Relaxed structures: amorphous SiO2/HfO2 with an oxide layer of 50% Te and 50% V

Each slab has the added oxide between SiO2 below and HfO2 above. Learned potentials melted, quenched and relaxed it. DFT then relaxed only its middle, for up to 12 steps.

A slab (Hf24O114Si24Te4V4), relaxed in r2SCAN:
170
Lattice="10.5 0 0 0 10.5 0 0 0 30" pbc="T T F"
O 4.413 2.258 5.201
O 3.94 5.146 5.251
O 2.058 3.404 5.39
O 4.41 7.723 5.505
O 5.436 10.142 5.592
O 2.868 0.084 5.661
Si 3.628 3.621 5.735
O 1.858 6.798 5.66
O 9.622 7.086 5.709
Si 4.308 0.776 5.949
O 0.536 1.276 5.898
O 7.02 7.79 5.867
Si 3.434 6.524 5.987
O 0.703 9.109 6.079
O 10.113 3.799 6.23
Si 5.616 8.594 6.156
Si 0.883 2.815 6.319
O 7.891 5.193 6.339
Si 0.564 7.515 6.337
Si 1.424 10.497 6.398
Si 8.194 6.815 6.46
Si 8.693 3.921 7.004
O 8.135 2.381 7.051
O 3.928 3.719 7.324
O 4.317 1.161 7.541
O 3.536 6.479 7.597
O 1.507 2.741 7.835
O 5.439 8.671 7.773
O 0.491 7.145 7.933
O 1.609 0.13 8.02
O 8.406 7.182 8.041
O 6.822 0.281 8.069
Si 7.302 1.797 8.335
Si 4.563 2.6 8.278
O 6.127 2.892 8.376
O 8.848 4.271 8.564
Si 1.221 1.483 8.822
Si 6.03 9.64 8.923
O 10.131 1.537 9.013
Si 9.74 7.282 8.979
Si 3.663 6.544 9.178
O 5.243 6.56 9.651
O 9.844 8.743 9.684
O 4.083 2.655 9.791
O 2.787 7.769 9.834
O 7.816 1.717 9.884
O 3.045 5.212 9.879
O 7.076 8.93 9.931
O 4.821 10.153 9.893
Si 8.819 4.692 10.114
O 9.689 6.093 10.122
O 1.851 1.589 10.31
Si 9.341 1.795 10.388
O 7.305 5.006 10.616
O 9.474 3.371 10.915
Si 3.169 2.229 11.033
Si 6.031 5.969 10.966
Si 9.98 9.339 11.198
O 9.821 0.514 11.318
Si 2.381 7.973 11.414
Si 3.274 5.103 11.489
Si 7.103 8.713 11.548
Si 4.57 10.134 11.514
O 0.92 8.698 11.672
O 4.878 5.185 11.807
O 6.599 7.205 11.846
O 3.938 1.091 11.899
O 2.797 3.582 11.886
O 8.655 8.858 12.02
O 3.518 8.988 11.979
O 2.514 6.455 12.086
O 6.032 9.787 12.176
O 0.645 0.261 14.13
Te 9.942 1.748 14.402
O 7.861 8.9 14.784
O 8.552 0.909 15.299
O 2.51 8.735 15.293
O 3.139 1.097 15.522
O 8.052 4.713 15.46
O 4.861 5.005 15.488
O 5.319 8.566 15.694
Te 1.602 0.235 15.903
O 0.503 2.071 15.921
V 7.054 8.584 16.087
V 3.713 8.422 16.407
O 7.705 7.117 16.766
V 8.056 5.331 16.917
O 5.974 1.881 17.007
V 4.668 5.265 17.023
O 3.754 6.831 17.095
O 7.152 9.915 17.315
Te 8.3 1.004 17.432
O 3.495 4.125 17.577
O 9.513 4.796 17.616
O 3.334 9.556 17.609
O 6.399 4.846 17.664
Te 4.357 1.861 17.785
O 9.784 10.407 17.788
O 4.767 0.526 19.339
O 4.859 3.03 19.334
O 7.891 0.695 19.414
O 1.218 3.218 19.405
O 1.291 8.447 19.412
O 1.401 0.445 19.547
O 8.234 3.282 19.476
O 4.719 5.619 19.532
O 1.291 5.7 19.471
O 4.843 8.477 19.514
O 8.156 5.803 19.564
O 8.311 8.633 19.571
Hf 2.906 4.432 19.729
Hf 10.008 4.45 19.677
Hf 10.168 9.637 19.721
Hf 6.553 4.473 19.825
Hf 3.011 9.564 19.777
Hf 6.535 9.574 19.851
Hf 1.247 1.846 20.96
Hf 8.242 1.912 21.025
Hf 1.268 7.026 20.995
Hf 4.772 7.024 21.017
Hf 8.317 7.128 21.041
Hf 4.772 1.77 21.071
O 3.045 2.924 21.139
O 10.004 2.953 21.199
O 3.018 8.142 21.235
O 9.942 0.419 21.33
O 6.465 2.957 21.284
O 6.533 8.163 21.314
O 10.089 8.184 21.254
O 3.141 0.357 21.441
O 10.017 5.645 21.409
O 6.439 0.362 21.454
O 2.988 5.619 21.452
O 6.466 5.652 21.489
O 1.256 1.531 23.126
O 4.758 1.529 23.124
O 8.258 1.529 23.124
O 1.257 6.782 23.134
O 4.756 6.78 23.129
O 8.262 6.779 23.132
O 1.259 4.256 23.326
O 4.758 4.255 23.325
O 8.261 4.254 23.324
O 1.26 9.504 23.323
O 4.76 9.503 23.321
O 8.263 9.502 23.324
Hf 3.01 0.118 23.609
Hf 6.512 0.117 23.608
Hf 10.011 0.118 23.611
Hf 3.009 5.37 23.617
Hf 6.51 5.367 23.615
Hf 10.009 5.37 23.618
Hf 1.258 2.782 24.712
Hf 4.759 2.78 24.71
Hf 8.259 2.78 24.71
Hf 1.259 8.034 24.716
Hf 4.76 8.033 24.713
Hf 8.261 8.032 24.715
O 3.011 1.487 25.08
O 6.509 1.488 25.078
O 10.007 1.486 25.083
O 3.008 3.928 25.14
O 6.509 3.928 25.138
O 10.009 3.927 25.14
O 3.015 6.739 25.089
O 6.507 6.739 25.084
O 10.007 6.737 25.092
O 3.009 9.18 25.136
O 6.511 9.18 25.136
O 10.012 9.179 25.14

A slab (Hf24O114Si24Te4V4), relaxed in r2SCAN:
170
Lattice="10.5 0 0 0 10.5 0 0 0 30" pbc="T T F"
O 0.461 9.756 5.211
O 0.655 1.933 5.316
O 9.621 7.134 5.406
O 3.019 0.403 5.644
O 9.746 4.379 5.71
Si 1.363 0.512 5.82
Si 9.87 8.713 5.905
O 8.379 9.39 5.894
Si 10.28 2.947 6.301
O 5.738 10.232 6.324
Si 9.252 5.818 6.354
Si 4.124 10.233 6.701
O 8.962 2.128 6.839
O 7.651 5.815 6.76
O 4.944 6.432 6.838
O 3.642 8.702 6.762
Si 7.14 9.61 6.952
O 2.16 6.698 7.301
O 1.25 0.537 7.437
O 0.056 8.493 7.357
Si 3.674 7.267 7.473
O 0.745 3.134 7.617
Si 6.43 6.566 7.552
O 6.796 8.162 7.615
O 10.139 5.967 7.71
Si 0.728 7.141 7.953
O 7.773 0.113 8.065
O 4.055 0.388 8.195
Si 8.644 1.46 8.291
Si 0.999 1.764 8.473
O 10.07 1.279 9.079
O 6.143 5.999 9.074
O 3.961 7.389 9.068
O 7.882 2.393 9.447
O 2.227 1.781 9.508
Si 3.277 0.532 9.609
O 0.612 7.464 9.564
Si 4.902 6.385 9.977
O 8.303 7.618 10.097
O 2.476 9.682 10.085
O 3.981 5.096 10.284
O 6.314 9.455 10.518
Si 9.82 7.159 10.553
O 4.426 0.835 10.705
O 9.857 5.564 10.694
Si 7.033 8.088 11.034
Si 8.063 2.733 11.055
O 5.769 7.019 11.215
O 9.605 3.187 11.415
O 6.971 3.972 11.466
O 1.635 4.32 11.482
V 2.621 8.538 11.479
Si 5.274 10.221 11.523
Si 3.023 5.152 11.611
Si 0.005 4.504 11.723
O 2.681 6.75 11.712
O 7.666 1.495 12.001
O 10.086 7.879 11.968
O 4.184 9.039 11.953
O 7.616 8.397 12.494
O 4.108 4.622 12.736
O 1.767 9.067 12.72
O 5.83 0.204 12.903
Te 5.979 4.299 13.1
Si 9.116 8.574 13.096
O 10.34 5.113 13.202
O 9.61 10.12 13.26
O 5.577 2.531 13.419
Si 6.874 1.407 13.502
O 1.434 0.865 14.036
O 7.942 2.64 14.199
Si 0.021 0.175 14.484
O 9.065 7.949 14.54
Si 0.392 4.906 14.726
O 2.016 5.171 14.716
O 6.979 0.49 14.922
Te 2.58 9.928 14.859
O 10.368 3.432 15.103
O 0.752 9.428 15.344
Si 9.044 2.551 15.409
O 9.633 1.042 15.483
O 2.856 7.909 15.499
O 6.092 8.285 15.685
O 10.326 5.935 15.799
O 4.36 2.648 15.919
V 2.834 6.238 15.924
O 4.495 5.753 16.19
V 6.681 9.79 16.155
Hf 9.24 7.418 16.424
O 2.672 0.448 16.502
O 7.682 6.354 16.666
O 8.356 2.929 16.814
V 3.31 2.103 16.97
O 8.218 9.392 16.968
O 2.065 3.257 17.125
Hf 5.846 6.828 17.241
O 5.473 10.234 17.225
O 2.029 6.085 17.331
O 10.033 7.946 18.346
O 4.201 7.652 18.467
Te 1.579 9.146 18.491
O 4.02 2.26 18.613
O 10.344 2.739 18.644
Te 8.62 3.693 18.606
O 6.78 2.841 18.845
O 6.319 5.549 18.784
O 6.831 8.078 18.767
Hf 1.526 4.24 18.851
O 10.416 5.359 18.877
O 0.134 10.383 18.97
O 3.429 4.998 19.128
Hf 8.628 9.402 19.14
O 3.173 10.179 19.129
O 6.944 0.052 19.197
Hf 5.179 9.371 19.245
Hf 5.134 3.975 19.392
O 1.675 7.999 20.008
O 1.787 2.749 20.247
Hf 3.496 6.69 20.324
Hf 10.285 6.668 20.342
Hf 0.009 1.506 20.397
O 8.674 2.695 20.41
Hf 6.897 6.765 20.44
Hf 3.336 1.372 20.472
Hf 6.91 1.559 20.483
O 8.646 8.021 20.565
O 8.804 0.236 20.835
O 1.619 5.605 20.837
O 5.147 7.973 20.765
O 5.08 0.191 20.864
O 5.123 2.686 20.87
O 5.162 5.429 20.938
O 8.581 5.547 20.867
O 1.627 0.354 21.012
O 6.9 6.658 22.549
O 10.4 6.657 22.549
O 3.395 1.406 22.552
O 6.896 1.407 22.553
O 10.398 1.405 22.555
O 3.398 6.656 22.55
O 3.398 4.13 22.748
O 6.895 4.129 22.747
O 10.394 4.129 22.749
O 3.397 9.379 22.745
O 6.899 9.381 22.747
O 10.397 9.378 22.749
Hf 1.646 5.243 23.033
Hf 5.147 5.245 23.034
Hf 8.645 5.243 23.035
Hf 1.647 10.493 23.037
Hf 5.148 10.494 23.034
Hf 8.649 10.494 23.038
Hf 3.396 2.657 24.137
Hf 6.894 2.657 24.137
Hf 10.396 2.657 24.139
Hf 3.397 7.907 24.135
Hf 6.898 7.908 24.135
Hf 10.397 7.905 24.136
O 1.647 1.361 24.51
O 5.146 1.361 24.507
O 8.648 1.362 24.51
O 1.646 6.611 24.504
O 5.149 6.613 24.505
O 8.647 6.612 24.506
O 1.646 3.803 24.56
O 5.146 3.803 24.562
O 8.643 3.803 24.563
O 1.647 9.052 24.562
O 5.146 9.053 24.559
O 8.646 9.054 24.564

A slab (Hf24O114Si24Te4V4), relaxed in r2SCAN:
170
Lattice="10.5 0 0 0 10.5 0 0 0 30" pbc="T T F"
O 3.448 8.718 5.103
O 6.03 9.548 5.232
O 0.634 7.739 5.257
O 8.596 8.468 5.591
O 4.009 0.845 5.699
Si 2.166 7.961 5.829
Si 4.506 9.771 5.814
O 7.993 0.663 5.864
O 9.42 3.087 5.982
Si 7.485 9.611 6.005
O 9.349 5.873 6.074
O 2.666 6.396 6.055
Si 9.773 7.464 6.147
O 10.472 0.589 6.248
O 3.148 3.468 6.166
Si 9.185 1.55 6.542
Si 3.411 1.947 6.761
Si 9.834 4.478 6.788
Si 2.521 4.906 6.763
O 0.948 4.583 6.937
O 1.863 9.152 6.943
Si 1.078 0.036 7.304
O 2.069 1.305 7.42
O 4.611 9.432 7.412
O 7.209 9.273 7.568
O 10.144 7.732 7.724
O 8.902 1.745 8.142
O 4.399 2.02 8.059
O 3.348 5.159 8.12
O 9.188 4.302 8.276
Si 5.838 8.989 8.366
O 0.243 10.16 8.644
O 5.655 7.423 8.755
Si 10.308 8.611 9.074
Si 9.071 2.975 9.19
Si 4.144 2.113 9.665
Si 3.083 5.015 9.717
O 5.986 9.767 9.778
O 8.998 8.886 9.981
O 10.342 2.74 10.149
O 3.511 3.53 10.097
O 6.762 5.657 10.083
O 0.663 7.616 10.071
O 3.029 1.042 10.177
O 7.909 3.387 10.24
O 1.561 5.251 10.215
Si 5.549 6.69 10.184
O 4.093 6.045 10.444
O 5.451 1.909 10.608
O 9.377 5.633 10.716
Si 7.922 4.888 10.874
Si 0.403 6.192 10.867
O 9.608 0.596 11.334
Si 6.16 9.294 11.33
O 5.742 7.738 11.405
Si 9.113 9.583 11.447
Si 10.248 2.055 11.631
Si 2.553 1.081 11.736
O 7.622 9.473 12.01
O 2.108 10.042 11.989
O 1.294 2.016 12.082
Si 5.314 1.398 12.166
O 5.249 10.265 12.208
O 7.401 4.833 12.396
O 10.203 8.837 12.402
O 0.593 6.223 12.503
O 3.77 1.705 12.635
O 9.367 2.744 12.773
Si 1.096 9.373 13.04
O 6.489 1.956 13.083
O 1.967 8.209 13.762
Si 7.128 5.419 13.874
O 7.389 7.014 13.931
Te 1.849 6.344 13.979
O 0.711 0.026 14.099
Hf 7.997 2.614 14.239
O 5.588 5.069 14.326
O 8.09 4.521 14.813
O 5.025 8.323 14.864
V 6.56 8.034 15.157
O 9.196 1.494 15.403
O 0.876 6.5 15.539
O 7.389 9.469 15.585
V 0.08 0.478 15.658
O 3.797 3.055 15.707
O 6.502 2.447 15.755
V 4.673 4.585 15.785
O 3.429 5.686 15.905
Te 5.082 1.341 16.184
O 9.994 9.625 16.376
O 1.432 1.122 16.475
O 6.678 6.96 16.581
O 1.148 4.06 16.722
O 5.452 4.545 17.261
Te 8.378 6.376 17.394
O 6.193 0.409 17.48
Hf 2.256 2.694 17.467
Hf 1.778 5.789 17.464
Hf 8.084 9.96 17.472
O 4.322 1.942 17.903
O 8.601 8.104 18.02
O 3.097 7.244 18.091
O 9.358 0.812 18.233
O 3.018 4.414 18.499
O 0.328 6.116 18.829
O 7.512 5.717 18.866
O 1.314 2.209 19.14
Te 4.476 7.739 19.24
Hf 4.977 4.063 19.284
O 7.052 9.83 19.328
O 1.145 10.088 19.274
O 6.561 2.715 19.363
Hf 5.567 0.839 19.549
V 10.381 0.783 19.626
O 5.128 6.02 19.828
O 3.958 10.348 20.078
O 3.97 2.78 20.442
O 9.591 2.206 20.465
O 3.377 7.853 20.701
O 9.555 10.2 20.674
Hf 10.461 6.187 20.782
O 8.787 7.459 20.812
Hf 2.057 2.794 20.924
Hf 7.183 6.127 20.896
Hf 2.207 9.533 20.891
Hf 7.849 2.919 20.98
O 8.814 4.804 21.017
Hf 7.865 9.291 21.056
O 6.652 0.936 21.334
O 1.358 0.949 21.445
O 6.261 4.346 21.366
O 1.082 4.5 21.366
O 0.909 7.914 21.411
O 6.328 7.936 21.412
O 2.317 2.682 23.069
O 7.566 2.672 23.07
O 2.319 6.17 23.064
O 7.568 6.174 23.067
O 2.319 9.674 23.068
O 7.569 9.668 23.069
O 5.041 2.672 23.263
O 10.29 2.677 23.26
O 5.043 6.171 23.26
O 10.293 6.174 23.257
O 5.043 9.671 23.26
O 10.294 9.677 23.263
Hf 0.91 7.923 23.548
Hf 0.907 0.927 23.553
Hf 6.158 0.921 23.554
Hf 0.91 4.426 23.55
Hf 6.158 4.423 23.553
Hf 6.161 7.921 23.553
Hf 3.574 6.171 24.649
Hf 3.573 2.673 24.651
Hf 8.823 2.674 24.653
Hf 8.826 6.172 24.65
Hf 3.574 9.67 24.651
Hf 8.825 9.672 24.652
O 2.28 0.929 25.022
O 7.53 0.922 25.023
O 2.282 4.429 25.026
O 7.533 4.426 25.023
O 2.283 7.922 25.02
O 7.533 7.923 25.027
O 4.721 0.92 25.076
O 9.971 0.925 25.078
O 4.723 4.422 25.077
O 9.974 4.424 25.076
O 4.723 7.921 25.077
O 9.975 7.922 25.073

A slab (Hf24O114Si24Te4V4), relaxed in r2SCAN:
170
Lattice="10.5 0 0 0 10.5 0 0 0 30" pbc="T T F"
O 0.962 0.732 5.33
O 6.463 9.793 5.276
O 8.982 10.395 5.337
O 8.366 7.775 5.514
O 3.79 0.089 5.558
O 9.45 2.54 5.578
O 7.145 3.904 5.657
Si 9.97 1.032 5.937
O 9.337 5.275 5.887
Si 7.912 9.303 5.855
O 4.889 5.607 5.96
O 4.597 8.189 6.004
Si 5.062 9.721 6.114
Si 2.286 0.317 6.194
O 4.737 3.018 6.2
Si 8.681 3.822 6.225
Si 5.747 4.28 6.392
Si 9.066 6.73 6.569
Si 4.341 6.861 6.865
O 0.046 7.358 6.899
O 1.889 9.407 6.905
O 2.49 1.681 7.067
O 2.732 6.909 7.21
Si 3.699 2.698 7.39
Si 1.471 7.931 7.463
O 7.829 9.237 7.489
O 9.979 0.842 7.553
O 5.452 10.163 7.653
O 8.748 3.639 7.845
O 8.011 6.479 7.829
O 3.157 4.156 7.93
O 6.177 4.528 7.943
O 5.326 6.929 8.175
Si 6.609 5.971 8.549
Si 6.807 9.943 8.543
O 4.516 2.015 8.609
O 0.675 4.201 8.569
O 7.72 0.667 9.085
Si 9.36 0.766 9.053
Si 9.753 3.65 9.13
O 1.277 8.217 9.074
Si 2.149 4.31 9.183
O 9.799 2.155 9.743
O 6.307 9.004 9.78
O 10.006 10.02 9.84
O 2.261 5.689 9.984
Si 4.03 2.32 10.126
O 2.578 3.079 10.149
O 6.839 5.896 10.12
O 9.4 4.581 10.405
O 4.354 7.092 10.422
Si 0.666 9.019 10.354
O 3.787 0.935 10.822
O 5.126 3.199 10.926
Si 5.379 8.265 10.874
Si 3.178 6.286 11.173
O 1.795 9.871 11.169
O 0.033 8.007 11.452
Si 6.969 6.159 11.71
O 4.394 9.199 11.697
Si 3.216 10.304 11.771
Si 9.485 4.977 11.972
O 6.329 7.606 12.018
O 3.723 5.085 12.085
O 8.486 6.24 12.184
O 2.372 7.248 12.175
Si 4.939 4.054 12.286
O 0.417 5.565 12.447
O 6.274 4.941 12.518
Si 0.811 7.153 12.611
O 6.298 0.573 12.777
O 8.936 3.812 12.947
O 3.391 0.179 13.345
O 4.596 3.138 13.562
Te 5.268 10.149 13.893
O 0.628 7.712 14.107
V 8.381 4.133 14.671
V 4.273 2.425 15.148
Te 0.928 3.109 15.141
O 7.885 2.741 15.22
O 5.258 1.016 15.32
O 2.688 1.94 15.302
O 9.918 4.463 15.329
O 7.302 5.44 15.312
O 2.132 4.496 15.472
O 8.841 7.754 15.614
V 0.05 7.829 15.821
O 3.043 7.01 15.938
Te 6.956 7.173 15.999
O 4.629 3.534 16.351
O 4.753 9.056 16.38
O 0.383 9.252 16.646
O 0.48 2.509 16.801
O 0.487 6.562 16.834
Hf 3.347 5.133 16.937
O 5.2 6.311 16.927
V 3.761 7.985 17.133
O 7.43 7.205 17.819
O 2.59 8.902 18.109
O 1.966 4.324 18.378
O 2.928 6.528 18.426
O 1.911 1.031 18.634
O 9.899 0.917 18.67
O 7.108 1.136 18.697
O 4.618 1.153 18.679
O 4.571 4.437 18.709
O 7.099 4.418 18.673
O 9.946 4.476 18.736
Hf 0.657 2.667 18.834
Hf 0.766 9.838 18.758
Te 5.885 10.032 18.802
Hf 0.692 6.071 18.876
Hf 5.913 6.117 18.949
O 4.899 7.983 18.852
O 10.326 7.955 18.928
Hf 5.942 2.797 19.131
O 7.421 9.535 19.996
Hf 3.24 7.89 20.116
Hf 3.204 1.011 20.181
Hf 8.595 0.989 20.174
Hf 3.192 4.537 20.228
Hf 8.527 4.492 20.179
Hf 8.761 7.95 20.215
O 7.422 6.378 20.292
O 2.101 2.796 20.4
O 2.133 9.652 20.406
O 4.777 9.914 20.506
O 9.893 2.689 20.577
O 7.379 2.754 20.554
O 1.974 6.229 20.551
O 9.892 6.168 20.636
O 9.885 9.782 20.64
O 4.635 2.782 20.683
O 4.64 6.183 20.653
O 3.532 0.989 22.303
O 8.785 0.995 22.289
O 3.532 4.479 22.31
O 8.785 4.491 22.289
O 3.535 7.977 22.303
O 8.787 7.989 22.287
O 0.81 0.991 22.499
O 6.055 0.991 22.487
O 0.81 4.489 22.502
O 6.057 4.489 22.492
O 0.813 7.992 22.494
O 6.059 7.987 22.483
Hf 4.938 2.739 22.789
Hf 10.194 2.741 22.781
Hf 4.94 6.237 22.788
Hf 10.196 6.241 22.777
Hf 4.942 9.737 22.78
Hf 10.197 9.741 22.778
Hf 2.277 0.987 23.89
Hf 7.526 0.992 23.872
Hf 2.275 4.486 23.894
Hf 7.529 4.492 23.874
Hf 2.277 7.986 23.888
Hf 7.528 7.991 23.869
O 8.816 2.745 24.246
O 8.817 6.245 24.241
O 8.816 9.742 24.239
O 1.125 2.738 24.318
O 3.568 2.731 24.267
O 6.377 2.741 24.308
O 1.125 6.241 24.314
O 3.568 6.236 24.262
O 6.377 6.244 24.308
O 1.126 9.739 24.315
O 3.569 9.732 24.251
O 6.377 9.741 24.302

A slab (Hf24O114Si24Te4V4), relaxed in r2SCAN:
170
Lattice="10.5 0 0 0 10.5 0 0 0 30" pbc="T T F"
O 3.967 4.629 5.231
O 3.258 1.998 5.467
O 1.226 3.705 5.523
O 4.621 7.228 5.564
Si 2.859 3.557 5.826
O 6.643 5.344 5.894
Si 5.016 5.669 5.978
O 6.356 9.007 6.229
O 9.648 1.973 6.295
O 9.304 4.615 6.274
O 8.404 7.239 6.332
O 3.869 9.921 6.283
Si 10.417 3.417 6.505
Si 4.815 8.59 6.498
O 8.76 9.915 6.456
Si 3.644 0.997 6.713
Si 8.084 5.656 6.659
Si 7.81 8.662 6.861
Si 8.967 0.831 7.244
O 5.014 1.647 7.302
O 2.965 3.715 7.438
O 4.716 5.544 7.556
O 7.546 1.38 7.802
O 2.458 1.23 7.856
O 0.539 3.223 8.024
O 4.599 8.04 8.028
O 2.336 6.853 8.212
O 8.011 5.58 8.288
Si 6.07 1.26 8.449
Si 2.073 2.758 8.39
O 9.85 0.458 8.538
Si 3.93 6.607 8.454
O 7.625 8.585 8.494
O 5.637 10.237 8.818
O 10.43 6.488 9.012
O 0.984 8.976 9.103
Si 1.218 7.391 9.229
Si 9.08 5.753 9.464
O 5.956 2.22 9.729
Si 6.634 9.151 9.683
Si 0.242 10.321 9.713
O 2.266 3.073 9.941
O 3.974 5.991 9.945
O 9.458 4.288 10.017
O 1.596 0.569 10.313
O 5.728 7.989 10.407
O 6.726 4.581 10.695
O 8.368 6.59 10.654
O 1.82 7.26 10.73
O 7.492 9.739 10.941
Si 6.529 3.001 11.008
O 9.881 10.295 11.051
Si 2.989 6.239 11.219
Te 2.794 9.884 11.243
O 8.051 2.456 11.358
Si 1.817 3.385 11.476
Si 9.265 3.558 11.456
O 4.042 0.676 11.703
O 2.251 4.93 11.718
Si 7.561 5.604 11.656
O 0.244 3.071 11.814
Si 5.496 7.547 11.967
Si 8.724 9.766 12.077
O 5.391 3.086 12.177
O 3.968 7.034 12.244
O 8.647 4.703 12.48
O 6.506 6.412 12.53
O 2.597 2.573 12.574
O 9.403 8.352 12.592
O 1.668 9.56 12.708
O 5.816 8.821 12.823
Te 4.332 1.945 13.28
O 1.062 6.817 13.34
O 6.016 0.879 13.412
O 8.486 0.054 13.476
V 0.494 8.297 13.471
Si 5.693 9.905 13.983
O 4.054 9.925 14.187
O 0.39 8.569 15.118
O 6.627 9.481 15.203
O 2.042 1.045 15.275
V 8.309 0.306 15.387
O 4.788 3.322 15.419
Si 3.285 0.092 15.452
Te 5.546 5.088 15.524
O 9.754 1.037 15.697
Te 0.247 4.784 15.807
O 7.232 1.476 15.923
O 6.923 6.93 16.032
O 4.475 0.755 16.376
O 2.836 9.334 16.355
O 1.2 3.35 16.472
O 1.27 6.2 16.459
O 6.654 4.277 16.76
O 4.323 5.777 16.841
V 6.925 8.354 16.845
O 8.391 9.587 16.789
Hf 0.97 1.36 17.022
O 9.387 4.758 17.087
Hf 1.271 8.139 17.098
Hf 5.764 2.358 17.161
O 5.39 8.671 17.451
O 0.334 9.907 17.495
Hf 3.963 9.989 18.065
O 2.529 1.063 18.339
O 4.328 3.414 18.392
O 10.198 2.139 18.482
V 4.446 5.12 18.516
O 7.62 7.896 18.472
O 2.815 8.236 18.458
O 7.282 2.728 18.592
O 10.468 7.538 18.59
O 5.33 0.973 18.778
Hf 9.074 3.904 18.87
Hf 9.304 9.281 18.856
O 5.924 5.575 19.163
O 3.321 5.851 19.514
O 0.272 4.655 19.667
O 7.926 10.482 19.672
O 8.449 5.451 20.049
O 3.702 9.97 20.133
O 0.128 10.138 20.083
Hf 3.562 1.49 20.234
Hf 6.949 1.553 20.183
Hf 7.088 6.92 20.231
Hf 10.389 6.44 20.331
Hf 3.372 7.808 20.307
Hf 0.031 1.486 20.391
O 1.809 2.308 20.806
O 8.755 2.551 20.764
O 5.337 7.795 20.821
O 8.828 7.909 20.774
O 5.193 2.439 20.891
O 1.535 7.646 20.907
O 3.474 1.313 22.486
O 6.971 1.315 22.484
O 10.47 1.312 22.481
O 3.474 6.563 22.484
O 6.967 6.563 22.486
O 10.472 6.562 22.482
O 3.475 3.84 22.677
O 6.969 3.841 22.678
O 10.474 3.838 22.677
O 3.475 9.089 22.678
O 6.97 9.091 22.676
O 10.472 9.09 22.677
Hf 1.724 2.724 22.965
Hf 5.222 2.723 22.969
Hf 8.721 2.724 22.966
Hf 1.722 7.975 22.963
Hf 5.223 7.973 22.967
Hf 8.721 7.975 22.966
Hf 3.475 0.059 24.069
Hf 6.973 0.06 24.068
Hf 10.473 0.062 24.066
Hf 3.474 5.309 24.068
Hf 6.971 5.309 24.07
Hf 10.474 5.31 24.065
O 1.719 1.355 24.438
O 5.226 1.353 24.444
O 8.725 1.354 24.441
O 1.72 6.604 24.435
O 5.222 6.602 24.442
O 8.724 6.601 24.436
O 1.726 4.162 24.492
O 5.221 4.159 24.499
O 8.722 4.16 24.492
O 1.725 9.414 24.49
O 5.223 9.411 24.495
O 8.721 9.412 24.492
